Relaxed structures from a DFT study of the I2 stacking fault on (0001) in a random wurtzite Zn0.667Mg0.333O alloy

They can include metastable forms and reference structures, such as a clean host or a free molecule. Learned potentials proposed many of the starting structures, and made any amorphous part.

The alloy (Mg24O72Zn48), relaxed in r2SCAN:
144
Lattice="9.7383 -5.6224 0 0 11.2448 0 0 1.8741 15.579" pbc="T T T"
Zn 6.499 -1.89 0.28
Zn 1.628 0.941 0.323
Zn 4.874 0.929 0.29
Mg 8.107 0.91 0.271
Zn 0.003 3.739 0.297
Mg 6.46 3.74 0.269
Zn 3.237 3.766 0.291
Zn 1.624 6.565 0.297
Mg 4.853 6.565 0.287
Zn 8.115 6.563 0.301
Mg 0.004 9.376 0.306
Zn 3.246 9.368 0.312
O 8.125 0.936 2.242
O 6.494 3.746 2.242
O 6.497 -1.872 2.258
O 1.634 0.94 2.301
O 4.866 0.939 2.265
O 9.73 3.74 2.283
O 0.005 3.755 2.272
O 3.253 3.754 2.265
O 1.624 6.567 2.276
O 4.875 6.558 2.253
O 8.115 6.555 2.289
O 3.244 9.37 2.292
Zn 9.737 -3.736 2.899
Zn 4.883 -0.933 2.883
Zn 8.112 -0.927 2.885
Mg 3.259 1.891 2.871
Zn 6.5 1.867 2.87
Mg 9.734 1.862 2.887
Zn 1.638 4.693 2.881
Zn 4.88 4.686 2.884
Mg 8.101 4.675 2.885
Zn 3.262 7.481 2.9
Zn 6.486 7.506 2.889
Mg 1.611 10.303 2.88
O 3.252 1.874 4.839
O 4.865 -0.925 4.862
O 8.115 -0.938 4.861
O 0.001 1.864 4.885
O 6.505 1.881 4.851
O 1.633 4.675 4.86
O 4.879 4.686 4.861
O 8.127 4.701 4.859
O 0.001 7.501 4.859
O 3.243 7.504 4.88
O 6.483 7.508 4.863
O 1.622 10.312 4.851
Zn 6.481 -1.86 5.481
Mg 1.642 0.939 5.462
Zn 8.119 0.934 5.486
Zn 4.88 0.955 5.475
Zn 0.003 3.748 5.476
Zn 3.263 3.737 5.482
Zn 6.509 3.753 5.484
Zn 1.618 6.544 5.481
Zn 4.867 6.559 5.482
Mg 8.095 6.574 5.468
Mg 0.006 9.374 5.473
Mg 3.244 9.386 5.462
O 1.613 0.938 7.434
O 9.725 3.74 7.444
O 8.135 6.559 7.439
O 3.24 9.358 7.434
O 6.485 -1.876 7.461
O 4.867 0.937 7.456
O 8.116 0.941 7.461
O 0.003 3.746 7.457
O 3.252 3.743 7.459
O 6.505 3.749 7.463
O 1.627 6.565 7.458
O 4.875 6.561 7.461
Zn 4.845 -0.941 8.08
Zn 8.116 -0.938 8.067
Mg 0.005 1.878 8.07
Zn 3.229 1.859 8.078
Zn 6.487 1.872 8.089
Zn 1.626 4.692 8.065
Zn 4.878 4.686 8.075
Mg 8.122 4.7 8.072
Mg 0.007 7.491 8.061
Mg 3.25 7.49 8.061
Zn 6.517 7.483 8.073
Zn 1.619 10.305 8.064
O 0.007 1.866 10.046
O 9.728 1.876 10.038
O 3.254 7.507 10.037
O 4.872 -0.949 10.065
O 8.108 -0.941 10.056
O 3.252 1.879 10.06
O 6.5 1.877 10.077
O 1.631 4.684 10.055
O 4.875 4.684 10.065
O 8.119 4.671 10.052
O 6.49 7.499 10.064
O 1.615 10.307 10.057
Zn 8.128 -2.819 10.675
Zn 3.245 0 10.672
Mg 6.489 0 10.661
Zn 1.619 2.809 10.69
Mg 4.875 2.812 10.67
Mg 8.124 2.809 10.7
Zn -0.001 5.618 10.663
Zn 3.254 5.639 10.677
Zn 6.507 5.625 10.682
Zn 9.725 5.62 10.703
Zn 1.616 8.421 10.676
Mg 4.869 8.426 10.686
O 6.483 -0.009 12.636
O 4.852 2.817 12.644
O 8.115 -2.818 12.664
O 3.228 0.009 12.664
O 1.64 2.819 12.674
O 8.118 2.801 12.672
O 0.004 5.622 12.651
O 3.226 5.626 12.666
O 6.487 5.618 12.678
O 1.629 8.438 12.664
O 4.849 8.447 12.658
O 0.009 11.253 12.692
Zn 6.49 -1.88 13.282
Zn 4.866 0.939 13.266
Zn 8.106 0.907 13.277
Mg 1.627 0.959 13.295
Zn 0.002 3.747 13.267
Zn 6.48 3.726 13.286
Mg 3.252 3.764 13.293
Mg 1.609 6.571 13.27
Zn 4.852 6.567 13.272
Zn 8.109 6.558 13.306
Zn 0.003 9.367 13.297
Mg 3.236 9.393 13.282
O 4.87 0.928 15.248
O 8.117 0.921 15.249
O 1.613 6.566 15.238
O 3.245 9.375 15.245
O 6.482 -1.89 15.257
O 1.619 0.939 15.269
O 0.003 3.74 15.255
O 6.497 3.742 15.259
O 3.246 3.754 15.262
O 9.723 3.753 15.282
O 8.106 6.546 15.29
O 4.861 6.574 15.252

The alloy (Mg24O72Zn48), relaxed in r2SCAN:
144
Lattice="9.7383 -5.6224 0 0 11.2448 0 1.6231 -0.9371 15.5788" pbc="T T T"
Zn 8.115 -4.682 0.303
Zn 6.5 -1.89 0.28
Zn 9.742 -1.884 0.297
Zn 1.626 0.94 0.323
Zn 4.875 0.929 0.29
Mg 8.106 0.91 0.271
Mg 6.46 3.74 0.269
Zn 3.236 3.766 0.29
Mg 9.742 3.753 0.306
Zn 1.623 6.565 0.296
Mg 4.853 6.564 0.288
Zn 3.246 9.368 0.313
O 8.126 0.936 2.242
O 6.494 3.746 2.242
O 6.498 -1.873 2.258
O 9.744 -1.868 2.273
O 1.633 0.94 2.302
O 4.867 0.939 2.265
O 9.73 3.739 2.283
O 3.252 3.754 2.264
O 1.625 6.567 2.274
O 4.875 6.559 2.253
O 8.116 6.555 2.291
O 3.245 9.369 2.293
Zn 6.485 -3.739 2.89
Zn 9.738 -3.735 2.903
Zn 4.885 -0.934 2.883
Zn 8.113 -0.926 2.885
Mg 3.26 1.891 2.868
Zn 6.501 1.867 2.87
Mg 9.736 1.86 2.887
Zn 1.638 4.694 2.883
Zn 4.88 4.686 2.883
Mg 8.102 4.675 2.884
Zn 3.262 7.479 2.901
Mg 1.612 10.303 2.877
O 1.626 -0.933 4.848
O 3.255 1.874 4.835
O 9.74 -3.758 4.889
O 6.482 -3.737 4.864
O 4.868 -0.927 4.862
O 8.117 -0.936 4.861
O 6.508 1.88 4.851
O 9.742 1.878 4.859
O 1.631 4.678 4.862
O 4.878 4.685 4.859
O 8.13 4.7 4.858
O 3.243 7.502 4.881
Mg 8.094 -4.671 5.469
Mg 3.246 -1.861 5.461
Zn 6.486 -1.86 5.484
Zn 9.74 -1.872 5.481
Mg 1.646 0.938 5.459
Zn 8.123 0.934 5.491
Zn 4.883 0.954 5.47
Zn 3.261 3.737 5.478
Zn 6.509 3.754 5.478
Mg 9.749 3.752 5.468
Zn 1.618 6.545 5.492
Zn 4.867 6.557 5.484
O 8.132 -4.688 7.439
O 1.622 0.935 7.43
O 9.734 3.746 7.438
O 3.246 9.355 7.432
O 6.494 -1.876 7.464
O 9.738 -1.873 7.462
O 4.872 0.934 7.451
O 8.12 0.946 7.466
O 3.245 3.74 7.455
O 6.503 3.752 7.457
O 1.627 6.571 7.471
O 4.873 6.555 7.463
Mg 9.749 -3.749 8.057
Zn 1.629 -0.941 8.061
Zn 4.851 -0.945 8.074
Zn 8.116 -0.929 8.089
Zn 3.241 1.858 8.073
Zn 6.486 1.88 8.076
Mg 9.743 1.885 8.069
Zn 1.626 4.693 8.072
Zn 4.869 4.673 8.074
Mg 8.127 4.691 8.062
Mg 3.258 7.493 8.071
Zn 6.508 7.483 8.077
O 9.724 -3.75 10.032
O 9.739 1.863 10.049
O 8.105 4.693 10.039
O 3.241 7.499 10.047
O 4.875 -0.933 10.058
O 8.122 -0.935 10.078
O 3.248 1.868 10.056
O 6.497 1.874 10.065
O 1.614 4.684 10.063
O 4.872 4.691 10.062
O 6.5 7.485 10.067
O 1.623 10.3 10.055
Zn 4.87 -2.813 10.675
Mg 8.114 -2.81 10.672
Zn 3.242 -0.007 10.685
Mg 6.497 0 10.668
Mg 9.742 0.002 10.694
Zn 1.612 2.796 10.664
Zn 4.872 2.818 10.677
Zn 8.129 2.825 10.679
Zn 3.238 5.622 10.68
Mg 6.493 5.615 10.688
Zn 9.736 5.621 10.67
Zn 1.612 8.426 10.7
O 8.107 -2.82 12.643
O 6.474 0.006 12.643
O 4.852 -2.802 12.665
O 3.261 0.005 12.672
O 9.739 -0.009 12.668
O 1.624 2.808 12.651
O 4.847 2.813 12.667
O 8.109 2.809 12.674
O 3.251 5.629 12.669
O 6.471 5.635 12.66
O 9.735 5.616 12.658
O 1.63 8.443 12.69
Mg 3.249 -1.853 13.294
Zn 6.489 -1.87 13.269
Zn 9.73 -1.901 13.278
Zn 1.624 0.934 13.266
Zn 8.102 0.916 13.283
Mg 4.873 0.951 13.293
Zn 9.732 3.748 13.303
Mg 3.23 3.759 13.268
Zn 6.472 3.755 13.272
Zn 1.623 6.556 13.297
Mg 4.859 6.582 13.284
Zn 8.112 6.553 13.285
O 6.493 -1.883 15.25
O 9.741 -1.889 15.249
O 3.235 3.754 15.236
O 4.869 6.564 15.247
O 1.625 0.928 15.253
O 4.869 0.941 15.262
O 8.12 0.931 15.257
O 9.729 3.735 15.288
O 6.483 3.762 15.252
O 8.106 6.543 15.259
O 1.607 6.565 15.282
O 3.242 9.372 15.269

The alloy (Mg24O72Zn48), relaxed in r2SCAN:
144
Lattice="9.7383 -5.6224 0 0 11.2448 0 -1.6231 -0.9371 15.5784" pbc="T T T"
Zn 8.115 -4.683 0.302
Zn 3.247 -1.877 0.314
Zn 6.5 -1.89 0.28
Zn 1.628 0.94 0.324
Zn 4.875 0.929 0.29
Mg 8.106 0.91 0.271
Zn 0.003 3.739 0.297
Mg 6.459 3.739 0.267
Zn 3.237 3.766 0.291
Zn 1.624 6.566 0.296
Mg 4.853 6.564 0.289
Mg 0.005 9.375 0.305
O 8.124 0.936 2.241
O 6.493 3.745 2.241
O 8.115 -4.69 2.29
O 3.244 -1.875 2.294
O 6.497 -1.872 2.258
O 1.634 0.94 2.302
O 4.866 0.939 2.265
O 0.005 3.755 2.273
O 3.252 3.754 2.265
O 1.624 6.568 2.275
O 4.874 6.559 2.255
O -0.008 9.362 2.282
Zn 6.485 -3.739 2.89
Mg 1.611 -0.941 2.88
Zn 4.884 -0.933 2.883
Zn 8.112 -0.926 2.884
Zn -0.001 1.887 2.901
Mg 3.26 1.892 2.871
Zn 6.499 1.867 2.87
Zn 1.638 4.695 2.881
Zn 4.879 4.685 2.884
Mg 8.101 4.674 2.882
Mg -0.004 7.483 2.885
Zn 3.261 7.481 2.903
O 3.253 1.877 4.839
O 6.482 -3.738 4.865
O 1.623 -0.932 4.851
O 4.866 -0.924 4.862
O 8.114 -0.937 4.86
O 0.001 1.864 4.886
O 6.504 1.88 4.852
O 1.63 4.679 4.86
O 4.877 4.686 4.861
O 8.127 4.699 4.856
O -0.001 7.501 4.857
O 3.241 7.505 4.884
Mg 8.095 -4.673 5.466
Mg 3.245 -1.856 5.463
Zn 6.482 -1.861 5.482
Mg 1.644 0.94 5.463
Zn 8.119 0.934 5.488
Zn 4.879 0.955 5.477
Zn 0.001 3.748 5.474
Zn 3.259 3.74 5.482
Zn 6.508 3.753 5.478
Zn 1.614 6.546 5.487
Zn 4.865 6.558 5.483
Mg 0.006 9.373 5.47
O 8.135 -4.694 7.437
O 3.246 -1.881 7.434
O 1.618 0.942 7.435
O -0.012 9.362 7.44
O 6.487 -1.879 7.461
O 4.864 0.938 7.458
O 8.111 0.941 7.464
O -0.002 3.747 7.455
O 6.504 3.748 7.459
O 3.243 3.752 7.46
O 1.62 6.571 7.465
O 4.87 6.558 7.462
Zn 6.517 -3.769 8.066
Zn 1.616 -0.94 8.06
Zn 4.856 -0.94 8.088
Zn 8.114 -0.937 8.074
Mg 0.004 1.877 8.064
Zn 3.234 1.874 8.081
Zn 6.482 1.877 8.083
Zn 1.611 4.696 8.071
Zn 4.879 4.676 8.074
Mg 8.122 4.689 8.069
Mg -0.005 7.497 8.069
Mg 3.247 7.498 8.06
O 0.008 1.868 10.037
O 8.124 4.679 10.046
O -0.003 7.499 10.046
O 3.258 7.486 10.037
O 6.488 -3.754 10.056
O 1.631 -0.934 10.051
O 4.874 -0.938 10.074
O 8.11 -0.941 10.062
O 3.249 1.871 10.065
O 6.496 1.866 10.073
O 1.628 4.694 10.062
O 4.865 4.691 10.064
Mg 4.868 -2.815 10.667
Zn 8.122 -2.828 10.667
Zn 0.002 -0.002 10.69
Mg 3.251 -0.003 10.669
Mg 6.496 -0.005 10.683
Zn 1.623 2.819 10.68
Zn 4.876 2.819 10.679
Zn 8.115 2.812 10.704
Zn -0.007 5.624 10.681
Mg 3.247 5.623 10.683
Zn 6.506 5.611 10.676
Zn 1.634 8.429 10.671
O 4.862 -2.821 12.64
O 3.229 0.005 12.643
O 8.121 -2.814 12.654
O 0.019 0.006 12.673
O 6.494 -0.011 12.661
O 1.603 2.814 12.668
O 4.863 2.807 12.677
O 8.126 2.821 12.693
O 0.006 5.629 12.669
O 3.227 5.638 12.657
O 6.493 5.615 12.664
O 1.609 8.442 12.661
Zn 8.119 -4.689 13.269
Zn 3.245 -1.872 13.268
Zn 6.486 -1.902 13.274
Zn 4.859 0.914 13.281
Zn 8.114 0.933 13.294
Mg 1.631 0.952 13.294
Zn 6.486 3.745 13.305
Mg -0.014 3.761 13.272
Zn 3.229 3.758 13.271
Mg 1.614 6.582 13.283
Zn 4.868 6.552 13.284
Mg 0.007 9.392 13.294
O 3.247 -1.883 15.249
O 6.495 -1.89 15.247
O -0.01 3.755 15.239
O 1.623 6.564 15.246
O 8.119 -4.694 15.256
O 1.624 0.942 15.263
O 4.874 0.93 15.255
O 8.099 0.942 15.28
O 6.483 3.734 15.29
O 3.237 3.763 15.252
O 4.86 6.543 15.258
O -0.002 9.372 15.268

The alloy (Mg24O72Zn48), relaxed in r2SCAN:
144
Lattice="9.7383 -5.6224 0 0 11.2448 0 1.6231 0.9371 15.5797" pbc="T T T"
Zn 6.501 -1.889 0.272
Zn 9.738 -1.88 0.293
Zn 1.626 0.937 0.321
Zn 4.878 0.926 0.283
Mg 8.107 0.913 0.287
Mg 6.457 3.737 0.283
Zn 3.24 3.762 0.287
Mg 9.74 3.751 0.322
Zn 1.623 6.569 0.294
Mg 4.856 6.561 0.305
Zn 8.109 6.562 0.298
Zn 3.248 9.363 0.309
O 6.498 -1.872 2.255
O 9.741 -1.865 2.271
O 1.634 0.939 2.3
O 4.868 0.937 2.261
O 8.126 0.937 2.254
O 6.492 3.744 2.253
O 9.73 3.739 2.294
O 3.254 3.753 2.263
O 1.625 6.57 2.274
O 4.876 6.558 2.265
O 8.113 6.556 2.289
O 3.246 9.369 2.29
Zn 9.737 -3.735 2.895
Zn 4.886 -0.934 2.883
Zn 8.111 -0.929 2.89
Mg 3.261 1.889 2.867
Zn 6.497 1.864 2.878
Mg 9.737 1.86 2.895
Zn 1.638 4.694 2.876
Zn 4.877 4.684 2.891
Mg 8.1 4.677 2.887
Zn 3.261 7.482 2.905
Zn 6.487 7.51 2.895
Mg 1.614 10.304 2.879
O 3.254 1.874 4.836
O 1.627 10.315 4.849
O 9.738 -3.756 4.881
O 4.868 -0.925 4.863
O 8.114 -0.936 4.867
O 6.503 1.877 4.859
O 9.742 1.88 4.866
O 1.631 4.679 4.856
O 4.877 4.686 4.866
O 8.127 4.702 4.86
O 3.246 7.505 4.884
O 6.481 7.51 4.871
Zn 6.482 -1.859 5.492
Zn 9.742 -1.873 5.475
Mg 1.641 0.942 5.46
Zn 8.122 0.936 5.495
Zn 4.877 0.954 5.483
Zn 3.258 3.736 5.478
Zn 6.509 3.754 5.479
Mg 9.748 3.757 5.469
Zn 1.621 6.545 5.486
Zn 4.867 6.558 5.493
Mg 8.096 6.575 5.467
Mg 3.246 9.388 5.462
O 1.608 0.944 7.431
O 9.732 3.752 7.437
O 8.137 6.554 7.436
O 3.242 9.361 7.432
O 6.491 -1.878 7.475
O 9.742 -1.872 7.457
O 4.859 0.936 7.466
O 8.124 0.951 7.473
O 3.239 3.743 7.454
O 6.506 3.747 7.457
O 1.632 6.574 7.462
O 4.872 6.551 7.476
Mg 9.738 -3.74 8.066
Zn 4.847 -0.947 8.084
Zn 8.122 -0.929 8.072
Zn 3.22 1.866 8.08
Zn 6.482 1.876 8.079
Mg 9.754 1.889 8.057
Zn 1.622 4.702 8.068
Zn 4.872 4.66 8.071
Mg 8.122 4.693 8.065
Mg 3.255 7.5 8.065
Zn 6.52 7.472 8.072
Zn 1.625 10.314 8.06
O 9.733 -3.746 10.035
O 9.741 1.887 10.026
O 8.119 4.682 10.035
O 3.266 7.491 10.033
O 1.627 10.313 10.046
O 4.879 -0.944 10.059
O 8.118 -0.924 10.052
O 3.235 1.864 10.055
O 6.493 1.857 10.058
O 1.626 4.699 10.052
O 4.867 4.668 10.051
O 6.492 7.484 10.052
Mg 6.512 -1.887 10.635
Mg 8.136 0.95 10.649
Zn 9.739 -1.871 10.659
Zn 1.602 0.943 10.686
Mg 4.86 0.932 10.651
Zn 3.235 3.736 10.674
Zn 6.501 3.736 10.666
Zn 9.743 3.752 10.678
Mg 4.878 6.537 10.652
Zn 1.625 6.592 10.667
Zn 8.118 6.552 10.677
Zn 3.244 9.361 10.675
O 6.479 -1.885 12.618
O 9.738 -1.875 12.647
O 4.851 0.94 12.632
O 8.11 0.938 12.625
O 4.843 6.564 12.628
O 1.626 0.928 12.67
O 3.257 3.747 12.664
O 6.481 3.744 12.655
O 9.736 3.756 12.662
O 1.623 6.565 12.653
O 8.108 6.56 12.66
O 3.252 9.378 12.666
Zn 6.482 -0.006 13.248
Zn 8.107 -2.797 13.268
Mg 3.251 0 13.289
Zn 9.729 0.003 13.26
Zn 1.624 2.812 13.265
Mg 4.872 2.797 13.281
Zn 8.108 2.808 13.272
Mg 3.235 5.618 13.268
Zn 6.464 5.627 13.261
Zn 9.73 5.636 13.301
Zn 1.627 8.439 13.283
Mg 4.867 8.427 13.271
O 6.491 -0.012 15.239
O 9.74 -0.007 15.243
O 3.238 5.629 15.24
O 4.876 8.431 15.241
O 8.101 -2.827 15.253
O 3.238 -0.005 15.27
O 1.624 2.803 15.26
O 4.868 2.811 15.257
O 8.124 2.806 15.255
O 6.486 5.637 15.251
O 9.727 5.604 15.293
O 1.605 8.441 15.28

The alloy (Mg24O72Zn48), relaxed in r2SCAN:
144
Lattice="9.7383 -5.6224 0 0 11.2448 0 -1.6231 0.9371 15.5779" pbc="T T T"
Zn 6.506 -1.891 0.273
Zn 1.628 0.937 0.319
Zn 4.879 0.928 0.285
Mg 8.108 0.91 0.286
Zn 0.002 3.742 0.294
Mg 6.46 3.735 0.285
Zn 3.243 3.763 0.288
Zn 1.627 6.57 0.293
Mg 4.859 6.562 0.302
Zn 8.114 6.559 0.301
Mg 0.002 9.371 0.322
Zn 3.249 9.363 0.309
O 6.5 -1.872 2.255
O 1.634 0.939 2.298
O 4.868 0.938 2.263
O 8.126 0.936 2.253
O 6.494 3.743 2.254
O 0.003 3.757 2.271
O 3.254 3.753 2.263
O 1.626 6.57 2.274
O 4.877 6.559 2.263
O 8.114 6.555 2.291
O -0.009 9.36 2.293
O 3.246 9.369 2.291
Zn 6.488 -3.736 2.895
Zn 4.887 -0.934 2.882
Zn 8.111 -0.929 2.892
Zn -0.001 1.887 2.896
Mg 3.26 1.89 2.867
Zn 6.498 1.863 2.879
Zn 1.638 4.694 2.876
Zn 4.878 4.685 2.89
Mg 8.102 4.676 2.889
Mg -0.002 7.481 2.895
Zn 3.262 7.482 2.904
Mg 1.614 10.304 2.879
O 1.625 -0.93 4.849
O 3.251 1.874 4.836
O 6.481 -3.735 4.871
O 4.868 -0.925 4.864
O 8.113 -0.935 4.868
O -0.001 1.867 4.881
O 6.504 1.878 4.86
O 1.629 4.679 4.856
O 4.876 4.687 4.865
O 8.127 4.702 4.861
O 0.002 7.502 4.866
O 3.244 7.505 4.884
Mg 8.096 -4.67 5.469
Mg 3.245 -1.857 5.462
Zn 6.482 -1.859 5.493
Mg 1.639 0.942 5.461
Zn 8.121 0.935 5.497
Zn 4.876 0.955 5.479
Zn 0.003 3.749 5.477
Zn 3.257 3.738 5.478
Zn 6.508 3.755 5.479
Zn 1.619 6.544 5.486
Zn 4.866 6.558 5.491
Mg 0.008 9.378 5.471
O 8.134 -4.69 7.438
O 1.604 0.943 7.432
O -0.01 9.372 7.439
O 3.24 9.362 7.432
O 6.49 -1.878 7.476
O 4.856 0.939 7.462
O 8.121 0.95 7.476
O -0.001 3.749 7.458
O 3.238 3.746 7.454
O 6.504 3.75 7.456
O 1.629 6.573 7.462
O 4.87 6.553 7.473
Zn 1.621 -0.932 8.06
Zn 4.846 -0.943 8.076
Zn 8.121 -0.929 8.078
Mg -0.004 1.882 8.073
Zn 3.217 1.869 8.074
Zn 6.479 1.879 8.076
Zn 1.617 4.7 8.068
Zn 4.871 4.664 8.07
Mg 8.12 4.694 8.068
Mg 0.014 7.51 8.06
Mg 3.252 7.499 8.063
Zn 6.517 7.472 8.073
O -0.011 1.872 10.042
O 3.229 1.872 10.05
O 8.114 4.683 10.039
O 0.001 7.502 10.029
O 3.262 7.491 10.031
O 1.622 10.307 10.046
O 4.879 -0.932 10.053
O 8.112 -0.923 10.059
O 6.485 1.865 10.056
O 1.616 4.691 10.051
O 4.867 4.678 10.051
O 6.485 7.485 10.055
Mg 6.5 -1.887 10.634
Mg 4.851 0.944 10.643
Zn 3.255 -1.878 10.658
Zn 1.609 0.936 10.683
Mg 8.122 0.956 10.65
Zn -0.011 3.745 10.677
Zn 3.241 3.748 10.664
Zn 6.493 3.74 10.672
Mg 4.869 6.544 10.66
Zn 1.63 6.579 10.669
Zn 8.106 6.553 10.686
Zn -0.006 9.366 10.681
O 6.497 -1.876 12.615
O 4.869 0.937 12.621
O 8.123 0.937 12.627
O 4.868 6.558 12.635
O 3.244 9.362 12.648
O 1.612 0.935 12.667
O 0.012 3.747 12.665
O 3.238 3.745 12.653
O 6.495 3.754 12.662
O 1.605 6.564 12.654
O 8.119 6.551 12.671
O 0.005 9.377 12.665
Zn 4.884 -2.807 13.268
Zn 8.113 -2.808 13.265
Zn 3.253 -0.003 13.255
Zn 6.495 -0.002 13.254
Mg 1.628 2.803 13.277
Zn 4.866 2.806 13.268
Zn 8.12 2.803 13.282
Mg -0.011 5.617 13.27
Zn 3.237 5.627 13.262
Zn 6.482 5.635 13.3
Mg 1.622 8.433 13.264
Mg 0.001 11.241 13.289
O 3.25 -0.011 15.247
O 6.497 -0.009 15.235
O -0.006 5.629 15.24
O 1.632 8.432 15.237
O 8.117 -2.819 15.257
O 1.624 2.813 15.255
O 4.88 2.805 15.253
O 8.099 2.815 15.277
O 3.245 5.637 15.251
O 6.483 5.603 15.291
O 4.861 8.416 15.251
O -0.007 11.239 15.27

The alloy (Mg24O72Zn48), relaxed in r2SCAN:
144
Lattice="9.7383 -5.6224 0 0 11.2448 0 0 -1.8741 15.5785" pbc="T T T"
Zn 8.111 -4.686 0.3
Zn 3.248 -1.882 0.309
Zn 6.503 -1.892 0.276
Zn 9.737 -1.88 0.293
Zn 1.628 0.936 0.321
Zn 4.88 0.926 0.283
Mg 8.105 0.913 0.285
Mg 6.459 3.736 0.283
Zn 3.24 3.763 0.287
Zn 1.623 6.568 0.291
Mg 4.855 6.559 0.303
Mg 0.003 9.373 0.322
O 8.113 -4.691 2.291
O 3.246 -1.876 2.291
O 6.498 -1.873 2.257
O 1.634 0.939 2.3
O 4.868 0.938 2.261
O 8.125 0.937 2.252
O 6.493 3.743 2.253
O 9.73 3.739 2.294
O 0.003 3.757 2.27
O 3.253 3.753 2.263
O 1.625 6.569 2.272
O 4.876 6.557 2.264
Zn 6.487 -3.737 2.896
Zn 9.737 -3.735 2.895
Mg 1.614 -0.941 2.88
Zn 4.885 -0.934 2.883
Zn 8.111 -0.928 2.889
Mg 3.261 1.89 2.867
Zn 6.497 1.863 2.879
Mg 9.737 1.86 2.894
Zn 1.638 4.694 2.876
Zn 4.877 4.684 2.891
Mg 8.101 4.676 2.889
Zn 3.261 7.481 2.904
O 1.627 -0.93 4.85
O 3.253 1.874 4.836
O 6.482 -3.735 4.872
O 4.867 -0.924 4.864
O 8.114 -0.935 4.866
O 0 1.868 4.882
O 6.504 1.878 4.859
O 1.63 4.68 4.856
O 4.877 4.687 4.866
O 8.128 4.702 4.861
O 0.003 7.503 4.864
O 3.245 7.505 4.883
Mg 8.097 -4.669 5.468
Mg 3.245 -1.857 5.463
Zn 6.483 -1.858 5.491
Mg 1.641 0.941 5.461
Zn 8.123 0.936 5.495
Zn 4.877 0.955 5.482
Zn 3.257 3.737 5.478
Zn 0.003 3.75 5.476
Zn 6.509 3.754 5.479
Zn 1.62 6.545 5.486
Zn 4.866 6.558 5.492
Mg 0.009 9.378 5.47
O 8.138 -4.689 7.437
O 3.241 -1.884 7.433
O 1.607 0.943 7.432
O 9.731 3.75 7.439
O 6.49 -1.875 7.474
O 4.86 0.939 7.465
O 8.125 0.952 7.472
O 3.239 3.745 7.454
O 6.505 3.749 7.457
O 0.001 3.752 7.457
O 1.631 6.575 7.462
O 4.871 6.553 7.475
Zn 6.52 -3.77 8.068
Zn 1.623 -0.932 8.062
Zn 4.845 -0.943 8.081
Zn 8.12 -0.926 8.076
Mg 0.001 1.885 8.068
Zn 3.22 1.868 8.076
Zn 6.485 1.877 8.078
Zn 1.62 4.703 8.069
Zn 4.872 4.663 8.07
Mg 8.122 4.693 8.065
Mg 0.015 7.51 8.062
Mg 3.252 7.499 8.067
O 6.493 -3.754 10.049
O 9.736 -3.742 10.037
O 1.624 -0.938 10.047
O 8.117 4.683 10.035
O 0.004 7.504 10.032
O 3.263 7.489 10.036
O 4.875 -0.933 10.057
O 8.11 -0.919 10.056
O 3.235 1.868 10.051
O 6.498 1.86 10.058
O 1.622 4.696 10.052
O 4.869 4.676 10.05
Mg 6.501 -1.884 10.634
Mg 4.862 0.945 10.646
Zn 8.119 -4.69 10.667
Zn 3.253 -1.884 10.672
Zn 9.728 -1.863 10.667
Zn 1.606 0.936 10.682
Mg 8.136 0.952 10.664
Zn 3.242 3.741 10.667
Zn 6.497 3.736 10.665
Zn 9.735 3.748 10.68
Mg 4.881 6.547 10.651
Zn 1.625 6.581 10.678
O 6.487 -1.874 12.616
O 4.854 0.93 12.625
O 8.114 0.945 12.642
O 4.858 6.546 12.626
O 8.116 -4.688 12.651
O 3.236 -1.875 12.663
O 9.737 -1.87 12.654
O 1.633 0.932 12.666
O 3.225 3.75 12.656
O 6.488 3.745 12.655
O 1.627 6.567 12.665
O 0.003 9.361 12.666
Zn 4.872 -2.822 13.253
Zn 8.104 -2.807 13.26
Zn 0 -0.004 13.267
Mg 3.253 -0.009 13.281
Zn 6.483 0.001 13.264
Zn 9.735 0.006 13.282
Mg 1.608 2.804 13.264
Zn 4.852 2.802 13.259
Zn 8.109 2.818 13.3
Mg 3.242 5.619 13.269
Zn 6.487 5.629 13.27
Mg 1.625 8.433 13.287
O 4.871 -2.824 15.244
O 8.116 -2.819 15.243
O 6.5 -0.005 15.247
O 1.614 2.816 15.237
O 4.865 2.823 15.249
O 3.252 5.619 15.24
O 0.001 -0.009 15.261
O 3.247 0 15.257
O 9.72 0.007 15.278
O 8.106 2.791 15.291
O 6.479 5.604 15.255
O 1.616 8.428 15.268
